Relaxed surfaces of Os (P63/mmc)

Miller indices refer to the conventional cell with roughly a = 2.7 Å, c = 4.3 Å. A slab's termination, or an adsorbate's site, needn't be the most stable one. Unless it was free, the lattice is the bulk crystal's, which may come from another functional.

A (0001) slab (Os4), relaxed in r2SCAN:
4
Lattice="2.7383 0 0 -1.3691 2.3714 0 0 0 20.8547" pbc="T T F"
Os 1.369 0.79 7.258
Os 0 1.581 9.346
Os 1.369 0.79 11.509
Os 0 1.581 13.597

A (0001) slab with H added as an adsorbate (HOs28), relaxed in r2SCAN with the first 14 atoms held:
29
Lattice="-1.3691 7.1143 0 -6.8457 2.3714 0 0 0 20.8547" pbc="T T F"
Os -1.369 0.79 6.008
Os -5.477 3.162 6.008
Os -2.738 3.162 6.008
Os -6.846 5.533 6.008
Os -4.107 5.533 6.008
Os -1.369 5.533 6.008
Os -5.477 7.905 6.008
Os -2.738 1.581 8.096
Os -6.846 3.952 8.096
Os -4.107 3.952 8.096
Os -1.369 3.952 8.096
Os -5.477 6.324 8.096
Os -2.738 6.324 8.096
Os -6.846 8.695 8.096
Os -1.37 0.789 10.254
Os -5.474 3.16 10.265
Os -2.741 3.16 10.265
Os -6.846 5.533 10.258
Os -4.106 5.534 10.254
Os -1.371 5.534 10.254
Os -5.477 7.908 10.265
Os -6.858 3.967 12.339
Os -1.351 3.956 12.339
Os -5.484 6.306 12.339
Os -2.739 6.324 12.34
Os -2.715 1.566 12.363
Os -4.106 3.981 12.363
Os -6.871 8.683 12.363
H -4.109 2.37 13.416

A (0001) slab with H added as an adsorbate (HOs28), relaxed in r2SCAN with the first 14 atoms held:
29
Lattice="-1.3691 7.1143 0 -6.8457 2.3714 0 0 0 20.8547" pbc="T T F"
Os -1.369 0.79 6.008
Os -5.477 3.162 6.008
Os -2.738 3.162 6.008
Os -6.846 5.533 6.008
Os -4.107 5.533 6.008
Os -1.369 5.533 6.008
Os -5.477 7.905 6.008
Os -2.738 1.581 8.096
Os -6.846 3.952 8.096
Os -4.107 3.952 8.096
Os -1.369 3.952 8.096
Os -5.477 6.324 8.096
Os -2.738 6.324 8.096
Os -6.846 8.695 8.096
Os -1.369 0.79 10.262
Os -5.482 3.162 10.255
Os -2.735 3.157 10.255
Os -6.846 5.53 10.259
Os -4.105 5.538 10.255
Os -1.372 5.535 10.259
Os -5.474 7.906 10.259
Os -4.107 3.952 12.333
Os -1.37 3.976 12.336
Os -5.496 6.311 12.336
Os -6.825 8.685 12.336
Os -2.765 1.602 12.369
Os -6.814 3.964 12.369
Os -2.744 6.29 12.369
H -1.369 0.79 13.407

A (0001) slab with H added as an adsorbate (HOs28), relaxed in r2SCAN with the first 14 atoms held:
29
Lattice="-1.3691 7.1143 0 -6.8457 2.3714 0 0 0 20.8547" pbc="T T F"
Os -1.369 0.79 6.008
Os -5.477 3.162 6.008
Os -2.738 3.162 6.008
Os -6.846 5.533 6.008
Os -4.107 5.533 6.008
Os -1.369 5.533 6.008
Os -5.477 7.905 6.008
Os -2.738 1.581 8.096
Os -6.846 3.952 8.096
Os -4.107 3.952 8.096
Os -1.369 3.952 8.096
Os -5.477 6.324 8.096
Os -2.738 6.324 8.096
Os -6.846 8.695 8.096
Os -1.365 0.793 10.252
Os -5.481 3.164 10.252
Os -2.737 3.161 10.265
Os -6.845 5.528 10.252
Os -4.109 5.532 10.265
Os -1.369 5.535 10.265
Os -5.477 7.905 10.278
Os -2.762 1.577 12.338
Os -4.074 3.947 12.34
Os -1.381 3.984 12.34
Os -5.468 6.346 12.338
Os -2.76 6.298 12.34
Os -6.831 8.676 12.338
Os -6.846 3.952 12.384
H -6.846 3.952 14.026

A (0001) slab with S added as an adsorbate (Os28S), relaxed in r2SCAN with the first 14 atoms held:
29
Lattice="-1.3691 7.1143 0 -6.8457 2.3714 0 0 0 20.8547" pbc="T T F"
Os -1.369 0.79 6.008
Os -5.477 3.162 6.008
Os -2.738 3.162 6.008
Os -6.846 5.533 6.008
Os -4.107 5.533 6.008
Os -1.369 5.533 6.008
Os -5.477 7.905 6.008
Os -2.738 1.581 8.096
Os -6.846 3.952 8.096
Os -4.107 3.952 8.096
Os -1.369 3.952 8.096
Os -5.477 6.324 8.096
Os -2.738 6.324 8.096
Os -6.846 8.695 8.096
Os -5.477 7.905 10.248
Os -1.381 0.792 10.26
Os -2.742 3.146 10.267
Os -5.472 3.151 10.26
Os -6.839 5.543 10.26
Os -4.119 5.544 10.267
Os -1.354 5.538 10.267
Os -1.425 3.923 12.332
Os -6.846 3.952 12.345
Os -4.106 4.015 12.332
Os -2.685 6.291 12.332
Os -2.651 1.616 12.41
Os -5.49 6.231 12.41
Os -6.92 8.754 12.41
S -5.477 7.905 14.032

A (0001) slab with S added as an adsorbate (Os28S), relaxed in r2SCAN with the first 14 atoms held:
29
Lattice="-1.3691 7.1143 0 -6.8457 2.3714 0 0 0 20.8547" pbc="T T F"
Os -1.369 0.79 6.008
Os -5.477 3.162 6.008
Os -2.738 3.162 6.008
Os -6.846 5.533 6.008
Os -4.107 5.533 6.008
Os -1.369 5.533 6.008
Os -5.477 7.905 6.008
Os -2.738 1.581 8.096
Os -6.846 3.952 8.096
Os -4.107 3.952 8.096
Os -1.369 3.952 8.096
Os -5.477 6.324 8.096
Os -2.738 6.324 8.096
Os -6.846 8.695 8.096
Os -6.846 5.546 10.24
Os -4.118 5.527 10.24
Os -5.465 7.899 10.24
Os -1.363 0.787 10.267
Os -5.482 3.158 10.267
Os -2.738 3.162 10.274
Os -1.369 5.54 10.267
Os -2.78 1.605 12.338
Os -1.369 3.904 12.338
Os -4.065 3.977 12.338
Os -5.477 6.324 12.328
Os -6.851 3.955 12.4
Os -2.738 6.318 12.4
Os -6.841 8.698 12.4
S 0 0 14.143
